Relaxed structures: P4/mbm Nb3B2(100) on I41/amd YSi2(103)

6 cells of Nb3B2(100) on 3 of YSi2(103), with [013] along [3-3-1]; the film is strained by −4.3% and −4.7% in the plane and +2.4% along its normal. The learned potential PET-MAD placed the film on the substrate, for up to three pairs of terminations. DFT then relaxed up to 6 Å on each side of the interface, with the rest of the substrate held and the rest of the film rigid, and the same atoms of each slab alone.

The interface (48 B, 72 Nb, 48 Si and 24 Y atoms), relaxed in r2SCAN+rVV10:
192
Lattice="-5.9291 -9.4018 0 5.9291 -9.4018 0 0 0 38.4" pbc="T T F"
Si -0.007 -14.223 7.074
Si -1.983 -4.821 7.074
Si 1.97 -4.821 7.074
Si -3.953 -10.127 7.636
Si 0 -10.127 7.636
Si 3.953 -10.127 7.636
Y -3.957 -6.888 7.919
Y -0.004 -6.888 7.919
Y 3.949 -6.888 7.919
Si 0.002 -18.559 8.47
Y -1.982 -12.366 8.533
Y 1.97 -12.366 8.533
Si -1.975 -9.158 8.47
Si 1.978 -9.158 8.47
Y -0.006 -2.964 8.533
Si -0.003 -14.573 9.333
Si -1.979 -5.171 9.333
Si 1.974 -5.171 9.333
Si -0.005 -16.84 10.098
Si -1.982 -7.438 10.098
Si 1.971 -7.438 10.098
Y -3.955 -9.673 10.847
Y -0.003 -9.673 10.847
Y 3.95 -9.673 10.847
Si -0.003 -12.816 10.866
Si -1.979 -3.415 10.866
Si 1.974 -3.415 10.866
Y -1.978 -15.012 11.645
Y 1.974 -15.012 11.645
Si -1.979 -11.855 11.609
Si 1.974 -11.855 11.609
Y -0.002 -5.61 11.645
Si -0.002 -2.453 11.609
Si 0 -17.241 12.366
Si -1.976 -7.839 12.366
Si 1.976 -7.839 12.366
Si -1.976 -10.057 13.11
Si 1.976 -10.057 13.11
Si 0 -0.655 13.11
Si -2.037 -6.016 13.817
Si 0.007 -15.387 13.878
Y -3.961 -12.3 13.851
Y 0.008 -12.26 13.916
Y 3.926 -12.265 13.874
Si 2.029 -6.016 13.867
Y 3.942 -8.205 14.535
Y -3.964 -8.242 14.556
Si -0.006 -5.111 14.582
Si 1.961 -14.328 14.67
Y 0.05 -8.239 14.702
Si -1.941 -14.381 14.771
Si -0.113 -1.013 15.343
Si -1.925 -10.469 15.419
Si 1.987 -10.472 15.496
Si -0.061 -3.312 16.114
Si -1.989 -12.679 16.542
Si 1.991 -12.666 16.608
Y -2.017 -5.633 16.623
Y 0.14 -15.009 16.82
Y 1.897 -5.454 16.757
Si -0.325 -17.978 16.905
Si -1.852 -8.609 17.069
Si 2.572 -8.586 17.079
Y -4.09 -10.832 17.252
Si -4.057 -7.908 17.559
Y 4.232 -11.018 17.807
Y -0.158 -10.801 17.925
Si 0.57 -7.762 18.099
Si 0.383 -3.488 18.622
Si 4.622 -8.169 19.107
Si -1.237 -14.373 19.169
Si -1.337 -5.042 19.233
Nb 2.425 -12.91 19.357
Nb -3.113 -12.736 19.426
Nb 2.461 -9.572 19.538
Nb -2.917 -9.392 19.546
Nb 2.644 -6.567 19.545
Nb -3.266 -6.59 19.574
B -1.106 -3.3 20.301
B -1.001 -15.987 20.433
B -0.971 -12.789 20.439
B 4.851 -9.714 20.385
B -0.948 -9.738 20.579
B -1.052 -6.529 20.551
Nb 0.782 -1.811 20.669
Nb 0.754 -17.544 20.816
Nb 0.775 -14.391 20.83
Nb 0.674 -8.114 20.813
Nb 0.753 -4.96 20.809
Nb 0.769 -11.259 20.939
Nb -2.277 -14.367 21.693
Nb -2.251 -11.252 21.692
Nb 3.619 -11.232 21.664
Nb 3.629 -8.114 21.735
Nb -2.285 -4.935 21.747
Nb -2.249 -8.106 21.782
B -3.95 -9.697 22.127
B 1.949 -6.535 22.129
B 1.95 -3.386 22.119
B 1.956 -12.808 22.207
B 1.948 -9.654 22.187
B -3.955 -6.547 22.159
Nb -0.353 -15.948 22.829
Nb -0.349 -12.818 22.842
Nb 5.578 -9.684 22.795
Nb -0.353 -3.378 22.774
Nb -0.339 -9.691 22.894
Nb -0.35 -6.526 22.861
B -2.701 -12.801 23.467
B 3.244 -12.793 23.497
B -2.701 -9.69 23.501
B 3.243 -9.677 23.489
B -2.698 -6.526 23.51
B 3.236 -6.524 23.478
Nb -4.406 -11.238 23.945
Nb 1.523 -4.959 23.947
Nb 1.53 -14.378 23.98
Nb 1.534 -11.242 23.998
Nb -4.404 -8.113 23.956
Nb 1.537 -8.097 23.974
Nb -1.436 -14.374 24.874
Nb -1.444 -11.247 24.884
Nb 4.496 -11.235 24.872
Nb -1.437 -8.106 24.889
Nb 4.493 -8.106 24.868
Nb -1.435 -4.962 24.874
B 0.278 -15.94 25.358
B 0.278 -12.806 25.358
B -5.651 -9.672 25.358
B 0.278 -9.672 25.358
B 0.278 -6.538 25.358
B 0.278 -3.404 25.358
Nb -3.323 -12.804 26.019
Nb 2.606 -12.804 26.019
Nb -3.323 -9.67 26.019
Nb 2.606 -9.67 26.019
Nb -3.323 -6.536 26.019
Nb 2.606 -6.536 26.019
B -0.994 -15.938 26.651
B -0.994 -12.804 26.651
B -0.994 -9.67 26.651
B 4.935 -9.67 26.651
B -0.994 -6.536 26.651
B -0.994 -3.402 26.651
Nb 0.721 -17.505 27.151
Nb 0.721 -14.371 27.151
Nb 0.721 -11.237 27.151
Nb 0.721 -8.104 27.151
Nb 0.721 -4.97 27.151
Nb 0.721 -1.836 27.151
Nb -2.256 -14.372 28.024
Nb -2.256 -11.238 28.024
Nb 3.673 -11.238 28.024
Nb -2.256 -8.104 28.024
Nb 3.673 -8.104 28.024
Nb -2.256 -4.97 28.024
B 1.976 -12.803 28.538
B -3.953 -9.669 28.538
B 1.976 -9.669 28.538
B -3.953 -6.535 28.538
B 1.976 -6.535 28.538
B 1.976 -3.401 28.538
Nb -0.35 -15.939 29.145
Nb -0.35 -12.805 29.145
Nb -0.35 -9.671 29.145
Nb 5.579 -9.671 29.145
Nb -0.35 -6.537 29.145
Nb -0.35 -3.403 29.145
B -2.662 -12.805 29.776
B 3.267 -12.805 29.776
B -2.662 -9.671 29.776
B 3.267 -9.671 29.776
B -2.662 -6.537 29.776
B 3.267 -6.537 29.776
Nb 1.593 -14.37 30.366
Nb -4.336 -11.236 30.366
Nb 1.593 -11.236 30.366
Nb -4.336 -8.102 30.366
Nb 1.593 -8.102 30.366
Nb 1.593 -4.968 30.366
Nb -1.426 -14.368 31.167
Nb -1.426 -11.235 31.167
Nb 4.503 -11.235 31.167
Nb -1.426 -8.101 31.167
Nb 4.503 -8.101 31.167
Nb -1.426 -4.967 31.167
B 0.179 -15.938 31.402
B 0.179 -12.804 31.402
B -5.751 -9.67 31.402
B 0.179 -9.67 31.402
B 0.179 -6.536 31.402
B 0.179 -3.402 31.402

The strained slab of P4/mbm Nb3B2(100) alone (48 B and 72 Nb atoms), relaxed in r2SCAN+rVV10:
120
Lattice="-5.9291 -9.4018 0 5.9291 -9.4018 0 0 0 25.6" pbc="T T F"
Nb -3.126 -12.82 6.906
Nb 2.814 -12.824 6.905
Nb -3.114 -9.73 6.904
Nb 2.803 -9.723 6.906
Nb -3.154 -6.573 6.918
Nb 2.788 -6.576 6.915
B -1.025 -15.975 7.806
B -1.027 -12.842 7.808
B -1.024 -9.707 7.811
B 4.902 -9.707 7.808
B -1.028 -6.573 7.804
B -1.024 -3.44 7.81
Nb 0.7 -17.543 8.007
Nb 0.7 -14.408 8.007
Nb 0.696 -11.275 8.008
Nb 0.699 -8.14 8.007
Nb 0.7 -5.007 8.007
Nb 0.696 -1.872 8.008
Nb -2.284 -14.408 8.994
Nb -2.284 -11.275 8.999
Nb 3.645 -11.274 8.999
Nb -2.284 -8.14 8.994
Nb 3.645 -8.14 8.994
Nb -2.284 -5.007 8.993
B 1.94 -12.841 9.366
B -3.989 -9.709 9.366
B 1.939 -9.708 9.366
B -3.991 -6.574 9.366
B 1.939 -6.574 9.366
B 1.939 -3.438 9.366
Nb -0.346 -15.975 10.111
Nb -0.345 -12.842 10.112
Nb -0.346 -9.706 10.113
Nb 5.584 -9.707 10.112
Nb -0.346 -6.573 10.111
Nb -0.346 -3.441 10.113
B -2.705 -12.842 10.766
B 3.224 -12.842 10.766
B -2.705 -9.707 10.766
B 3.224 -9.707 10.766
B -2.704 -6.573 10.764
B 3.225 -6.573 10.764
Nb 1.522 -14.409 11.212
Nb -4.407 -11.274 11.213
Nb 1.522 -11.274 11.213
Nb -4.407 -8.14 11.212
Nb 1.522 -8.14 11.212
Nb 1.522 -5.007 11.212
Nb -1.449 -14.408 12.141
Nb -1.449 -11.274 12.141
Nb 4.48 -11.274 12.141
Nb -1.449 -8.14 12.141
Nb 4.48 -8.14 12.141
Nb -1.449 -5.007 12.141
B 0.268 -15.977 12.618
B 0.268 -12.843 12.618
B -5.661 -9.709 12.618
B 0.268 -9.709 12.618
B 0.268 -6.575 12.618
B 0.268 -3.441 12.618
Nb -3.333 -12.84 13.28
Nb 2.596 -12.84 13.28
Nb -3.333 -9.706 13.28
Nb 2.596 -9.706 13.28
Nb -3.333 -6.572 13.28
Nb 2.596 -6.572 13.28
B -1.004 -15.974 13.911
B -1.004 -12.841 13.911
B -1.004 -9.706 13.911
B 4.925 -9.707 13.911
B -1.004 -6.573 13.911
B -1.004 -3.439 13.911
Nb 0.711 -17.542 14.412
Nb 0.711 -14.408 14.412
Nb 0.711 -11.274 14.412
Nb 0.711 -8.14 14.412
Nb 0.711 -5.006 14.412
Nb 0.711 -1.872 14.412
Nb -2.266 -14.408 15.284
Nb -2.266 -11.274 15.284
Nb 3.663 -11.274 15.284
Nb -2.266 -8.14 15.284
Nb 3.663 -8.14 15.284
Nb -2.266 -5.006 15.284
B 1.966 -12.84 15.798
B -3.963 -9.706 15.798
B 1.966 -9.706 15.798
B -3.963 -6.572 15.798
B 1.966 -6.572 15.798
B 1.966 -3.438 15.798
Nb -0.36 -15.976 16.405
Nb -0.36 -12.841 16.405
Nb -0.36 -9.708 16.405
Nb 5.569 -9.708 16.405
Nb -0.36 -6.574 16.405
Nb -0.36 -3.44 16.405
B -2.672 -12.841 17.037
B 3.257 -12.841 17.037
B -2.672 -9.707 17.037
B 3.257 -9.707 17.037
B -2.672 -6.574 17.037
B 3.257 -6.574 17.037
Nb 1.583 -14.406 17.627
Nb -4.346 -11.273 17.627
Nb 1.583 -11.273 17.627
Nb -4.346 -8.139 17.627
Nb 1.583 -8.139 17.627
Nb 1.583 -5.005 17.627
Nb -1.436 -14.405 18.427
Nb -1.436 -11.271 18.427
Nb 4.493 -11.271 18.427
Nb -1.436 -8.137 18.427
Nb 4.493 -8.137 18.427
Nb -1.436 -5.003 18.427
B 0.169 -15.975 18.662
B 0.169 -12.841 18.662
B 0.169 -9.707 18.662
B 0.169 -6.573 18.662
B 0.169 -3.439 18.662
B 0.169 -0.305 18.662

The interface (48 B, 72 Nb, 48 Si and 24 Y atoms), relaxed in r2SCAN+rVV10:
192
Lattice="-5.9291 -9.4018 0 5.9291 -9.4018 0 0 0 38.4" pbc="T T F"
Si -0.007 -14.223 7.024
Si -1.983 -4.821 7.024
Si 1.97 -4.821 7.024
Si -3.953 -10.127 7.586
Si 0 -10.127 7.586
Si 3.953 -10.127 7.586
Y -3.957 -6.888 7.869
Y -0.004 -6.888 7.869
Y 3.949 -6.888 7.869
Si 0.002 -18.559 8.42
Si -1.975 -9.158 8.42
Si 1.978 -9.158 8.42
Y -1.982 -12.366 8.483
Y 1.97 -12.366 8.483
Y -0.006 -2.964 8.483
Si -0.003 -14.573 9.283
Si -1.979 -5.171 9.283
Si 1.974 -5.171 9.283
Si -0.005 -16.84 10.048
Si -1.982 -7.438 10.048
Si 1.971 -7.438 10.048
Si -0.003 -12.816 10.816
Y -3.955 -9.673 10.796
Y -0.003 -9.673 10.796
Y 3.95 -9.673 10.796
Si -1.979 -3.415 10.816
Si 1.974 -3.415 10.816
Y -1.978 -15.012 11.595
Y 1.974 -15.012 11.595
Si -1.979 -11.855 11.559
Si 1.974 -11.855 11.559
Y -0.002 -5.61 11.595
Si -0.002 -2.453 11.559
Si 0 -17.241 12.316
Si -1.976 -7.839 12.316
Si 1.976 -7.839 12.316
Si -1.976 -10.057 13.06
Si 1.976 -10.057 13.06
Si 0 -0.655 13.06
Si 0.02 -15.438 13.771
Y -3.938 -12.322 13.771
Y -0.015 -12.313 13.797
Y 3.878 -12.334 13.784
Si 1.743 -5.998 13.918
Si -1.716 -6.029 13.966
Y -3.977 -8.323 14.498
Si -2.016 -14.593 14.562
Si 2.071 -14.587 14.601
Y 0.032 -8.34 14.555
Y 3.945 -8.302 14.579
Si -2.069 -10.466 15.302
Si 2.004 -10.532 15.335
Si -0.032 -1.261 15.34
Si -0.052 -3.716 15.672
Si -2.005 -12.796 16.067
Si 1.833 -12.862 16.232
Y 0.135 -15.485 16.622
Y 2.067 -5.712 16.828
Si 0.138 -18.31 16.927
Si 1.96 -8.796 17.043
Y -2.137 -5.618 17.013
Y -0.124 -10.683 17.253
Y 3.896 -11.09 17.519
Y -3.893 -11.022 17.554
Si -0.087 -7.564 17.691
Si 4.019 -7.928 17.803
Si -0.756 -13.312 18.03
Si -0.151 -3.836 17.979
Si -2.117 -8.83 18.222
Si -3.901 -7.245 18.735
Si 1.945 -13.274 18.775
Si 2.019 -4.008 19.107
B -1.79 -3.976 19.411
B -1.823 -7.145 19.496
B -1.713 -10.356 19.584
B 4.237 -7.173 19.648
Nb -0.014 -18.145 19.697
B -1.788 -13.458 19.756
B 4.256 -10.316 19.833
Nb 0.025 -5.667 19.8
Nb 0.055 -14.996 19.899
Nb -0.024 -11.91 20.027
Nb -0.006 -8.785 19.98
Nb 0.01 -2.426 20.056
Nb 2.845 -11.831 20.81
Nb -3.099 -8.767 20.783
Nb 2.852 -8.755 20.766
Nb -3.069 -5.6 20.758
Nb -3.066 -11.838 20.912
Nb 2.872 -5.668 20.851
B 1.161 -16.572 21.343
B 1.16 -7.193 21.348
B 1.177 -4.061 21.334
B 1.178 -13.454 21.393
B -4.778 -10.279 21.376
B 1.164 -10.311 21.383
Nb -1.153 -7.176 21.913
Nb -1.141 -4.047 21.895
Nb -1.133 -16.605 21.952
Nb -1.136 -13.465 22.002
Nb -1.152 -10.294 21.997
Nb 4.798 -10.277 22.031
B 2.475 -13.434 22.601
B -3.482 -10.291 22.635
B 2.458 -10.295 22.614
B -3.462 -7.176 22.57
B 2.458 -7.199 22.61
B 2.462 -4.057 22.616
Nb 0.77 -15.021 23.096
Nb 0.76 -11.878 23.123
Nb -5.17 -8.725 23.109
Nb 0.748 -8.743 23.112
Nb 0.751 -5.619 23.088
Nb 0.747 -2.478 23.122
Nb -2.221 -15.016 24.014
Nb -2.219 -11.874 24.023
Nb 3.706 -11.884 24.008
Nb -2.219 -8.733 24.003
Nb 3.7 -8.737 24.01
Nb -2.216 -5.608 23.985
B -0.505 -16.574 24.485
B -0.502 -13.448 24.496
B -0.508 -10.307 24.491
B -0.503 -7.173 24.478
B -0.505 -4.051 24.477
B -0.505 -0.909 24.497
Nb 1.836 -13.445 25.156
Nb -4.093 -10.311 25.156
Nb 1.836 -10.311 25.156
Nb -4.093 -7.177 25.156
Nb 1.836 -7.177 25.156
Nb 1.836 -4.043 25.156
B -1.765 -13.441 25.815
B -1.765 -10.308 25.815
B 4.164 -10.308 25.815
B -1.765 -7.174 25.815
B 4.164 -7.174 25.815
B -1.765 -4.04 25.815
Nb -0.062 -18.146 26.269
Nb -0.062 -15.012 26.269
Nb -0.062 -11.878 26.269
Nb -0.062 -8.744 26.269
Nb -0.062 -5.61 26.269
Nb -0.062 -2.476 26.269
Nb -3.019 -11.878 27.184
Nb 2.91 -11.878 27.184
Nb -3.019 -8.744 27.184
Nb 2.91 -8.744 27.184
Nb -3.019 -5.61 27.184
Nb 2.91 -5.61 27.184
B 1.21 -16.577 27.624
B 1.21 -13.443 27.624
B -4.719 -10.309 27.624
B 1.21 -10.309 27.624
B 1.21 -7.175 27.624
B 1.21 -4.042 27.624
Nb -1.136 -16.578 28.313
Nb -1.136 -13.444 28.313
Nb -1.136 -10.31 28.313
Nb 4.793 -10.31 28.313
Nb -1.136 -7.176 28.313
Nb -1.136 -4.043 28.313
B 2.507 -13.445 29.006
B -3.422 -10.311 29.006
B 2.507 -10.311 29.006
B -3.422 -7.177 29.006
B 2.507 -7.177 29.006
B 2.507 -4.043 29.006
Nb 0.812 -15.012 29.389
Nb 0.812 -11.878 29.389
Nb -5.117 -8.744 29.389
Nb 0.812 -8.744 29.389
Nb 0.812 -5.61 29.389
Nb 0.812 -2.476 29.389
Nb -2.167 -15.01 30.349
Nb -2.167 -11.876 30.349
Nb 3.762 -11.876 30.349
Nb -2.167 -8.742 30.349
Nb 3.762 -8.742 30.349
Nb -2.167 -5.608 30.349
B -0.427 -16.577 30.581
B -0.427 -13.443 30.581
B -0.427 -10.309 30.581
B -0.427 -7.175 30.581
B -0.427 -4.041 30.581
B -0.427 -0.907 30.581
Nb 1.644 -13.461 31.488
Nb -4.285 -10.327 31.488
Nb 1.644 -10.327 31.488
Nb -4.285 -7.193 31.488
Nb 1.644 -7.193 31.488
Nb 1.644 -4.059 31.488

The strained slab of P4/mbm Nb3B2(100) alone (48 B and 72 Nb atoms), relaxed in r2SCAN+rVV10:
120
Lattice="-5.9291 -9.4018 0 5.9291 -9.4018 0 0 0 25.6" pbc="T T F"
B -1.724 -13.445 6.901
B -1.724 -10.311 6.901
B 4.205 -10.311 6.901
B -1.724 -7.177 6.901
B 4.205 -7.177 6.901
B -1.724 -4.043 6.901
Nb -0.116 -18.146 7.138
Nb -0.116 -15.012 7.138
Nb -0.116 -11.878 7.138
Nb -0.116 -8.744 7.138
Nb -0.116 -5.61 7.138
Nb -0.116 -2.476 7.138
Nb -3.111 -11.878 7.913
Nb 2.818 -11.878 7.913
Nb -3.111 -8.744 7.913
Nb 2.818 -8.744 7.913
Nb -3.111 -5.61 7.913
Nb 2.818 -5.61 7.913
B 1.11 -16.579 8.514
B 1.11 -13.445 8.514
B -4.819 -10.311 8.514
B 1.11 -10.311 8.514
B 1.11 -7.177 8.514
B 1.11 -4.043 8.514
Nb -1.176 -16.579 9.171
Nb -1.176 -13.445 9.171
Nb -1.175 -10.311 9.172
Nb 4.753 -10.311 9.171
Nb -1.176 -7.177 9.171
Nb -1.175 -4.043 9.171
B 2.425 -13.445 9.742
B -3.504 -10.311 9.742
B 2.425 -10.311 9.742
B -3.504 -7.177 9.742
B 2.425 -7.177 9.742
B 2.425 -4.043 9.742
Nb 0.743 -15.012 10.272
Nb 0.743 -11.878 10.272
Nb -5.186 -8.744 10.272
Nb 0.743 -8.744 10.272
Nb 0.743 -5.61 10.272
Nb 0.743 -2.476 10.272
Nb -2.267 -15.011 11.166
Nb -2.267 -11.878 11.167
Nb 3.663 -11.877 11.166
Nb -2.267 -8.744 11.166
Nb 3.662 -8.744 11.167
Nb -2.267 -5.61 11.167
B -0.535 -16.579 11.659
B -0.535 -13.445 11.659
B -0.535 -10.311 11.659
B -0.535 -7.177 11.659
B -0.535 -4.043 11.659
B -0.535 -0.909 11.659
Nb 1.8 -13.446 12.328
Nb -4.129 -10.312 12.328
Nb 1.8 -10.312 12.328
Nb -4.129 -7.178 12.328
Nb 1.8 -7.178 12.328
Nb 1.8 -4.044 12.328
B -1.8 -13.442 12.987
B -1.8 -10.309 12.987
B 4.129 -10.308 12.987
B -1.8 -7.174 12.987
B 4.129 -7.175 12.987
B -1.8 -4.041 12.987
Nb -0.097 -18.146 13.441
Nb -0.097 -15.013 13.441
Nb -0.097 -11.879 13.441
Nb -0.097 -8.745 13.441
Nb -0.097 -5.611 13.441
Nb -0.097 -2.477 13.441
Nb -3.055 -11.879 14.356
Nb 2.875 -11.879 14.356
Nb -3.055 -8.745 14.356
Nb 2.874 -8.745 14.356
Nb -3.055 -5.611 14.356
Nb 2.874 -5.611 14.356
B 1.175 -16.578 14.796
B 1.175 -13.444 14.796
B -4.754 -10.31 14.796
B 1.175 -10.31 14.796
B 1.175 -7.176 14.796
B 1.175 -4.042 14.796
Nb -1.171 -16.579 15.485
Nb -1.171 -13.445 15.485
Nb -1.171 -10.311 15.485
Nb 4.758 -10.311 15.485
Nb -1.171 -7.177 15.485
Nb -1.171 -4.043 15.485
B 2.472 -13.446 16.178
B -3.457 -10.312 16.178
B 2.472 -10.312 16.178
B -3.457 -7.178 16.178
B 2.472 -7.178 16.178
B 2.472 -4.044 16.178
Nb 0.777 -15.013 16.561
Nb 0.777 -11.879 16.561
Nb -5.152 -8.745 16.561
Nb 0.777 -8.745 16.561
Nb 0.777 -5.611 16.561
Nb 0.777 -2.477 16.561
Nb -2.202 -15.011 17.522
Nb -2.202 -11.877 17.522
Nb 3.727 -11.877 17.522
Nb -2.202 -8.743 17.522
Nb 3.727 -8.743 17.522
Nb -2.202 -5.609 17.522
B -0.462 -16.578 17.754
B -0.462 -13.444 17.754
B -0.462 -10.31 17.754
B -0.462 -7.176 17.754
B -0.462 -4.042 17.754
B -0.462 -0.908 17.754
Nb 1.609 -13.462 18.66
Nb -4.32 -10.328 18.66
Nb 1.609 -10.328 18.66
Nb -4.32 -7.194 18.66
Nb 1.609 -7.194 18.66
Nb 1.609 -4.06 18.66

The interface (48 B, 72 Nb, 48 Si and 24 Y atoms), relaxed in r2SCAN+rVV10:
192
Lattice="-5.9291 -9.4018 0 5.9291 -9.4018 0 0 0 38.4" pbc="T T F"
Si -0.007 -14.223 7.008
Si -1.983 -4.821 7.008
Si 1.97 -4.821 7.008
Si -3.953 -10.127 7.569
Si 0 -10.127 7.569
Si 3.953 -10.127 7.569
Y -3.957 -6.888 7.853
Y -0.004 -6.888 7.853
Y 3.949 -6.888 7.853
Si 0.002 -18.559 8.403
Si -1.975 -9.158 8.403
Si 1.978 -9.158 8.403
Y -1.982 -12.366 8.466
Y 1.97 -12.366 8.466
Y -0.006 -2.964 8.466
Si -0.003 -14.573 9.267
Si -1.979 -5.171 9.267
Si 1.974 -5.171 9.267
Si -0.005 -16.84 10.031
Si -1.982 -7.438 10.031
Si 1.971 -7.438 10.031
Si -0.003 -12.816 10.8
Y -3.955 -9.673 10.78
Y -0.003 -9.673 10.78
Y 3.95 -9.673 10.78
Si -1.979 -3.415 10.8
Si 1.974 -3.415 10.8
Si -1.979 -11.855 11.542
Si 1.974 -11.855 11.542
Si -0.002 -2.453 11.542
Y -1.978 -15.012 11.579
Y 1.974 -15.012 11.579
Y -0.002 -5.61 11.579
Si 0 -17.241 12.299
Si -1.976 -7.839 12.299
Si 1.976 -7.839 12.299
Si -1.976 -10.057 13.044
Si 1.976 -10.057 13.044
Si 0 -0.655 13.044
Si -0.014 -15.5 13.848
Y -0.019 -12.292 13.753
Y -3.947 -12.221 13.791
Y 3.953 -12.245 13.783
Si -1.934 -6.021 13.815
Si 1.963 -5.985 13.781
Si 1.98 -14.52 14.52
Si -1.974 -14.433 14.544
Y -3.904 -8.249 14.538
Y 3.876 -8.225 14.508
Y 0.025 -8.165 14.578
Si 0.008 -4.985 14.577
Si -1.849 -10.352 15.342
Si 1.911 -10.35 15.393
Si -0.072 -0.834 15.378
Si 1.935 -12.664 15.893
Si -1.933 -12.672 16.119
Si -0.026 -3.167 16.091
Y 2.017 -5.428 16.671
Y -0.078 -15.026 16.799
Y -1.864 -5.47 16.816
Si -1.855 -8.617 17.041
Si 2.175 -8.542 17.036
Y -3.932 -10.789 17.245
Y -0.017 -10.93 17.632
Y 3.911 -10.876 17.55
Si -3.988 -7.621 17.581
Si 1.849 -13.357 18.025
Si 0.262 -7.522 18.081
Si 0.032 -18.308 18.409
Si 3.986 -7.479 18.44
Si 0.172 -3.404 18.41
Si -1.964 -13.449 18.457
Nb 2.097 -8.994 19.768
Nb -3.61 -5.862 19.767
Nb 2.139 -5.845 19.835
Nb -3.679 -12.155 19.935
Nb -3.622 -8.938 19.887
Nb 2.185 -12.053 20.054
Nb 0.044 -13.63 20.299
B 3.713 -10.523 20.431
B -2.199 -13.727 20.542
B -2.238 -10.551 20.531
B 3.677 -7.42 20.458
Nb 0.096 -1.175 20.518
Nb 0.099 -16.742 20.631
B -2.24 -7.384 20.585
B -2.291 -4.285 20.59
Nb 0.054 -7.436 20.744
Nb 0.061 -4.346 20.825
Nb 0.104 -10.559 20.924
B 2.361 -7.415 21.602
B 2.324 -13.698 21.703
B -3.581 -10.546 21.671
B 2.424 -10.479 21.679
B -3.592 -7.405 21.664
B 2.376 -4.303 21.654
Nb -1.792 -15.256 22.131
Nb 4.166 -8.969 22.097
Nb -1.78 -12.127 22.168
Nb 4.15 -12.107 22.155
Nb -1.794 -8.986 22.167
Nb -1.81 -5.847 22.173
Nb 1.063 -15.233 22.921
Nb -4.831 -8.978 22.93
Nb 1.103 -12.13 22.968
Nb 1.123 -8.981 22.979
Nb 1.123 -5.857 22.972
Nb 1.105 -2.707 22.951
B -0.588 -16.818 23.483
B -0.591 -13.683 23.539
B -0.568 -10.544 23.497
B -0.568 -7.413 23.492
B -0.566 -4.285 23.485
B -0.575 -1.134 23.499
Nb -2.915 -13.685 24.133
Nb 3.008 -13.683 24.144
Nb -2.922 -10.548 24.134
Nb 3.028 -10.543 24.128
Nb -2.928 -7.412 24.134
Nb 3.02 -7.421 24.119
B 0.691 -16.811 24.747
B 0.684 -13.688 24.781
B 0.701 -10.553 24.777
B 0.694 -7.416 24.782
B 0.695 -4.278 24.767
B 0.691 -1.143 24.762
Nb -1.017 -15.248 25.27
Nb -1.017 -12.114 25.27
Nb -1.017 -8.98 25.27
Nb 4.912 -8.98 25.27
Nb -1.017 -5.846 25.27
Nb -1.017 -2.712 25.27
Nb 1.946 -15.25 26.181
Nb -3.983 -12.116 26.181
Nb 1.946 -12.116 26.181
Nb -3.983 -8.982 26.181
Nb 1.946 -8.982 26.181
Nb 1.946 -5.848 26.181
B -2.277 -13.681 26.646
B -2.277 -10.547 26.646
B 3.652 -10.547 26.646
B -2.277 -7.413 26.646
B 3.652 -7.413 26.646
B -2.277 -4.279 26.646
Nb 0.044 -16.816 27.298
Nb 0.044 -13.682 27.298
Nb 0.044 -10.548 27.298
Nb 0.044 -7.414 27.298
Nb 0.044 -4.28 27.298
Nb 0.044 -1.146 27.298
B 2.382 -13.682 27.943
B -3.547 -10.548 27.943
B 2.382 -10.548 27.943
B -3.547 -7.414 27.943
B 2.382 -7.414 27.943
B 2.382 -4.28 27.943
Nb -1.856 -15.249 28.427
Nb -1.856 -12.115 28.427
Nb 4.073 -12.115 28.427
Nb -1.856 -8.981 28.427
Nb 4.073 -8.981 28.427
Nb -1.856 -5.847 28.427
Nb 1.141 -15.25 29.282
Nb 1.141 -12.116 29.282
Nb -4.789 -8.982 29.282
Nb 1.141 -8.982 29.282
Nb 1.141 -5.848 29.282
Nb 1.141 -2.714 29.282
B -0.643 -16.814 29.736
B -0.643 -13.68 29.736
B -0.643 -10.546 29.736
B -0.643 -7.412 29.736
B -0.643 -4.278 29.736
B -0.643 -1.144 29.736
Nb -2.92 -13.682 30.645
Nb 3.009 -13.682 30.645
Nb -2.92 -10.548 30.645
Nb 3.009 -10.548 30.645
Nb -2.92 -7.414 30.645
Nb 3.009 -7.414 30.645
B 0.634 -16.817 30.921
B 0.634 -13.683 30.921
B 0.634 -10.549 30.921
B 0.634 -7.415 30.921
B 0.634 -4.281 30.921
B 0.634 -1.147 30.921
Nb -0.829 -15.248 31.465
Nb -0.829 -12.114 31.465
Nb -0.829 -8.98 31.465
Nb 5.1 -8.98 31.465
Nb -0.829 -5.846 31.465
Nb -0.829 -2.712 31.465
